Relaxed structures: Fm-3m Co2FeAl(100) on Fm-3m LiF(100)

1 cell of Co2FeAl(100) on 2 of LiF(100), with [01-1] along [001]; the film is strained by −0.6% and −0.6% in the plane and +0.7% along its normal. The learned potential PET-MAD placed the film on the substrate, for up to three pairs of terminations. DFT then relaxed up to 6 Å on each side of the interface, with the rest of the substrate held and the rest of the film rigid, and the same atoms of each slab alone.

The interface (5 Al, 10 Co, 18 F, 5 Fe and 18 Li atoms), relaxed in r2SCAN+rVV10:
56
Lattice="2.8046 2.8046 0 -2.8046 2.8046 0 0 0 44.8" pbc="T T F"
F -1.398 1.402 6.915
F -1.398 4.207 6.915
Li -2.803 2.803 6.997
Li 0.001 2.803 6.997
Li -1.398 1.404 8.931
F -2.802 2.804 8.942
F 0.003 2.804 8.942
Li -1.398 4.209 8.931
Li 0 0 10.931
F -1.402 1.402 10.931
F 1.402 1.402 10.931
Li 0 2.805 10.931
F 0 0 12.914
Li -1.402 1.402 12.914
Li 1.402 1.402 12.914
F 0 2.805 12.914
Li 0 0 14.897
F -1.402 1.402 14.897
F 1.402 1.402 14.897
Li 0 2.805 14.897
F 0 0 16.88
Li -1.402 1.402 16.88
Li 1.402 1.402 16.88
F 0 2.805 16.88
Li 0 0.001 18.867
F -1.402 1.403 18.866
F 1.403 1.403 18.864
Li -0.001 2.805 18.867
Li -1.401 1.405 20.849
F 0.001 0.002 20.857
Li 1.403 1.405 20.854
F 0.001 2.807 20.857
F 1.403 1.405 22.808
Li 0.001 0.003 22.869
F -1.401 1.405 22.864
Li 0.001 2.808 22.869
Al -1.402 1.406 25.191
Fe 1.404 1.407 25.251
Co 0.001 0.005 26.506
Co 0.001 2.808 26.506
Fe -1.401 1.407 28.033
Al 1.404 1.407 28.016
Co 0.001 0.005 29.415
Co 0.001 2.809 29.415
Al -1.401 1.407 30.866
Fe 1.404 1.407 30.866
Co 0.001 0.005 32.286
Co 0.001 2.809 32.286
Fe -1.401 1.407 33.707
Al 1.404 1.407 33.707
Co 0.001 0.005 35.127
Co 0.001 2.809 35.127
Al -1.401 1.407 36.547
Fe 1.404 1.407 36.547
Co 0.001 0.005 37.968
Co 0.001 2.809 37.968

The strained slab of Fm-3m Co2FeAl(100) alone (5 Al, 10 Co and 5 Fe atoms), relaxed in r2SCAN+rVV10:
20
Lattice="2.8046 2.8046 0 -2.8046 2.8046 0 0 0 25.92" pbc="T T F"
Al -1.401 1.41 6.527
Fe 1.404 1.41 6.628
Co 0.002 0.008 7.913
Co 0.002 2.812 7.913
Fe -1.401 1.41 9.412
Al 1.404 1.41 9.411
Co 0.002 0.008 10.809
Co 0.002 2.812 10.809
Al -1.401 1.41 12.25
Fe 1.404 1.41 12.25
Co 0.002 0.008 13.67
Co 0.002 2.812 13.67
Fe -1.401 1.41 15.091
Al 1.404 1.41 15.091
Co 0.002 0.008 16.511
Co 0.002 2.812 16.511
Al -1.401 1.41 17.931
Fe 1.404 1.41 17.931
Co 0.002 0.008 19.352
Co 0.002 2.812 19.352

The interface (5 Al, 10 Co, 18 F, 5 Fe and 18 Li atoms), relaxed in r2SCAN+rVV10:
56
Lattice="2.8046 2.8046 0 -2.8046 2.8046 0 0 0 44.8" pbc="T T F"
F -1.398 1.402 6.954
Li -2.803 2.803 7.036
Li 0.001 2.803 7.036
F -1.398 4.207 6.954
Li -1.398 1.404 8.969
F -2.802 2.804 8.98
F 0.003 2.804 8.98
Li -1.398 4.209 8.969
Li 0 0 10.969
F -1.402 1.402 10.969
F 1.402 1.402 10.969
Li 0 2.805 10.969
F 0 0 12.952
Li -1.402 1.402 12.952
Li 1.402 1.402 12.952
F 0 2.805 12.952
Li 0 0 14.936
F -1.402 1.402 14.936
F 1.402 1.402 14.936
Li 0 2.805 14.936
F 0 0 16.919
Li -1.402 1.402 16.919
Li 1.402 1.402 16.919
F 0 2.805 16.919
Li 0 0.001 18.902
F -1.402 1.403 18.9
F 1.403 1.403 18.9
Li 0 2.806 18.901
F 0.001 0.002 20.886
Li -1.402 1.404 20.876
Li 1.403 1.404 20.876
F 0.001 2.806 20.886
Li 0.002 0.002 22.91
F -1.4 1.404 22.851
F 1.404 1.404 22.851
Li 0.002 2.807 22.907
Co -1.399 1.405 25.061
Co -1.399 4.209 25.061
Fe -2.8 2.807 26.627
Al 0.004 2.807 26.573
Co -1.398 1.404 28.013
Co -1.398 4.209 28.013
Al -2.8 2.807 29.463
Fe 0.004 2.807 29.45
Co -1.398 1.405 30.874
Co -1.398 4.209 30.874
Fe -2.8 2.807 32.295
Al 0.005 2.807 32.295
Co -1.398 1.405 33.715
Co -1.398 4.209 33.715
Al -2.8 2.807 35.135
Fe 0.005 2.807 35.135
Co -1.398 1.405 36.556
Co -1.398 4.209 36.556
Fe -2.8 2.807 37.976
Al 0.005 2.807 37.976

The strained slab of Fm-3m Co2FeAl(100) alone (5 Al, 10 Co and 5 Fe atoms), relaxed in r2SCAN+rVV10:
20
Lattice="2.8046 2.8046 0 -2.8046 2.8046 0 0 0 25.92" pbc="T T F"
Co -1.397 1.407 6.448
Co 1.408 1.407 6.448
Fe 0.005 0.005 8.005
Al 0.005 2.81 7.954
Co -1.397 1.407 9.396
Co 1.408 1.407 9.396
Al 0.005 0.005 10.843
Fe 0.005 2.81 10.829
Co -1.397 1.407 12.25
Co 1.408 1.407 12.25
Fe 0.005 0.005 13.67
Al 0.005 2.81 13.67
Co -1.397 1.407 15.091
Co 1.408 1.407 15.091
Al 0.005 0.005 16.511
Fe 0.005 2.81 16.511
Co -1.397 1.407 17.931
Co 1.408 1.407 17.931
Fe 0.005 0.005 19.352
Al 0.005 2.81 19.352
